Relaxed structures: Fm-3m Au(100) on P4/nmm CaHBr(001)

9 cells of Au(100) on 5 of CaHBr(001), with [01-1] along [120]; the film is strained by −1.5% and −1.5% in the plane and +2.4% along its normal. The learned potential PET-MAD placed the film on the substrate, for up to three pairs of terminations. DFT then relaxed up to 6 Å on each side of the interface, with the rest of the substrate held and the rest of the film rigid, and the same atoms of each slab alone.

The interface (Au54Br30Ca30H30), relaxed in r2SCAN+rVV10:
144
Lattice="3.8405 7.681 0 -7.681 3.8405 0 0 0 48" pbc="T T F"
Br -5.762 3.845 6.729
Br -1.922 3.845 6.729
Br 1.919 3.845 6.729
Br -1.922 7.685 6.729
Br 1.919 7.685 6.729
Ca -3.842 1.923 8.085
Ca -0.001 1.923 8.085
Ca -3.842 5.763 8.085
Ca -0.001 5.763 8.085
Ca -3.842 9.604 8.085
H -0.001 0.002 9.373
H -1.927 1.922 9.371
H -3.841 3.843 9.373
H -0.001 3.843 9.373
H -5.767 5.762 9.371
H -1.927 5.762 9.371
H 1.914 5.762 9.371
H -3.841 7.683 9.373
H -0.001 7.683 9.373
H -1.927 9.603 9.371
Ca -5.767 3.843 10.666
Ca -1.926 3.843 10.666
Ca 1.914 3.843 10.666
Ca -1.926 7.683 10.666
Ca 1.914 7.683 10.666
Br -3.841 1.92 11.966
Br 0 1.92 11.966
Br -3.84 5.761 11.966
Br 0 5.761 11.966
Br -3.841 9.601 11.966
Br -5.761 3.84 14.637
Br -1.92 3.841 14.637
Br 1.92 3.841 14.637
Br -1.92 7.681 14.637
Br 1.92 7.681 14.637
Ca -3.841 1.92 15.949
Ca 0 1.92 15.949
Ca -3.84 5.761 15.949
Ca 0 5.761 15.949
Ca -3.841 9.601 15.949
H 0 0 17.242
H -1.92 1.92 17.242
H -3.841 3.84 17.242
H 0 3.84 17.242
H -5.761 5.761 17.242
H -1.92 5.761 17.242
H 1.92 5.761 17.242
H -3.841 7.681 17.242
H 0 7.681 17.242
H -1.92 9.601 17.242
Ca -5.761 3.84 18.535
Ca -1.92 3.841 18.535
Ca 1.92 3.841 18.535
Ca -1.92 7.681 18.535
Ca 1.92 7.681 18.535
Br -3.841 1.92 19.846
Br 0 1.92 19.846
Br -3.84 5.761 19.846
Br 0 5.761 19.846
Br -3.841 9.601 19.846
Br -5.761 3.84 22.517
Br -1.92 3.841 22.517
Br 1.92 3.841 22.517
Br -1.92 7.681 22.517
Br 1.92 7.681 22.517
Ca -3.84 1.921 23.823
Ca -0.001 1.92 23.821
Ca -3.841 5.762 23.822
Ca 0 5.761 23.826
Ca -3.84 9.601 23.822
H -1.919 1.92 25.105
H -3.84 3.844 25.107
H 0 3.837 25.106
H -5.763 5.761 25.107
H -1.923 5.761 25.105
H 1.923 5.761 25.106
H -3.84 7.682 25.105
H 0 7.683 25.105
H -1.918 9.602 25.106
H -3.84 11.52 25.107
Ca -5.76 3.84 26.391
Ca -1.92 3.842 26.391
Ca 1.92 3.842 26.39
Ca -1.919 7.681 26.39
Ca 1.92 7.681 26.39
Br -3.834 1.927 27.701
Br -0.005 1.913 27.702
Br -3.847 5.769 27.701
Br -0.001 5.759 27.697
Br -3.833 9.597 27.702
Au -0.531 1.376 30.749
Au -4.376 6.504 30.75
Au -3.082 9.062 30.75
Au -3.088 2.674 30.751
Au -5.651 3.94 30.758
Au 0.765 3.95 30.759
Au -1.802 5.212 30.76
Au 2.02 6.515 30.759
Au -0.54 7.776 30.76
Au -1.167 3.3 32.801
Au -3.73 4.581 32.808
Au -6.288 5.863 32.806
Au 0.111 5.864 32.82
Au -2.454 7.143 32.8
Au -5.007 8.425 32.802
Au 1.389 8.428 32.801
Au -1.173 9.705 32.808
Au -3.731 10.987 32.806
Au -0.531 1.385 34.888
Au -3.09 2.663 34.888
Au -5.651 3.945 34.895
Au 0.751 3.942 34.891
Au -1.811 5.224 34.89
Au -4.368 6.505 34.888
Au 2.031 6.505 34.891
Au -0.531 7.787 34.89
Au -3.092 9.065 34.888
Au -1.171 3.304 36.993
Au -3.731 4.584 36.993
Au -6.291 5.864 36.993
Au 0.11 5.864 36.993
Au -2.451 7.144 36.993
Au -5.011 8.424 36.993
Au 1.39 8.424 36.993
Au -1.171 9.704 36.993
Au -3.731 10.985 36.993
Au -0.535 1.376 39.112
Au -3.095 2.656 39.112
Au -5.656 3.936 39.112
Au 0.745 3.936 39.112
Au -1.815 5.216 39.112
Au -4.376 6.497 39.112
Au 2.025 6.496 39.112
Au -0.535 7.777 39.112
Au -3.095 9.057 39.112
Au -1.174 3.296 41.215
Au -3.734 4.576 41.215
Au -6.295 5.857 41.215
Au 0.106 5.857 41.215
Au -2.454 7.137 41.215
Au -5.014 8.417 41.215
Au 1.386 8.417 41.215
Au -1.174 9.697 41.215
Au -3.734 10.977 41.215

The strained slab of Fm-3m Au(100) alone (Au54), relaxed in r2SCAN+rVV10:
54
Lattice="3.8405 7.681 0 -7.681 3.8405 0 0 0 24" pbc="T T F"
Au -0.531 1.386 6.827
Au -3.091 2.666 6.827
Au -5.651 3.946 6.827
Au 0.749 3.946 6.827
Au -1.811 5.226 6.827
Au -4.371 6.506 6.827
Au 2.03 6.506 6.827
Au -0.531 7.786 6.827
Au -3.091 9.067 6.827
Au -1.171 3.306 8.874
Au -3.732 4.586 8.874
Au -6.292 5.867 8.874
Au 0.109 5.867 8.874
Au -2.451 7.147 8.874
Au -5.012 8.427 8.874
Au 1.389 8.427 8.874
Au -1.171 9.707 8.874
Au -3.732 10.987 8.874
Au -0.531 1.387 10.954
Au -3.091 2.667 10.954
Au -5.652 3.947 10.954
Au 0.749 3.947 10.954
Au -1.811 5.227 10.954
Au -4.371 6.508 10.954
Au 2.03 6.508 10.954
Au -0.531 7.788 10.954
Au -3.091 9.068 10.954
Au -1.17 3.307 13.053
Au -3.731 4.587 13.053
Au -6.291 5.868 13.053
Au 0.11 5.868 13.053
Au -2.45 7.148 13.053
Au -5.011 8.428 13.053
Au 1.39 8.428 13.053
Au -1.17 9.708 13.053
Au -3.731 10.988 13.053
Au -0.535 1.379 15.173
Au -3.095 2.66 15.173
Au -5.656 3.94 15.173
Au 0.745 3.94 15.173
Au -1.815 5.22 15.173
Au -4.375 6.5 15.173
Au 2.025 6.5 15.173
Au -0.535 7.78 15.173
Au -3.095 9.06 15.173
Au -1.173 3.3 17.276
Au -3.734 4.58 17.276
Au -6.294 5.86 17.276
Au 0.107 5.86 17.276
Au -2.454 7.14 17.276
Au -5.014 8.421 17.276
Au 1.387 8.421 17.276
Au -1.173 9.701 17.276
Au -3.734 10.981 17.276
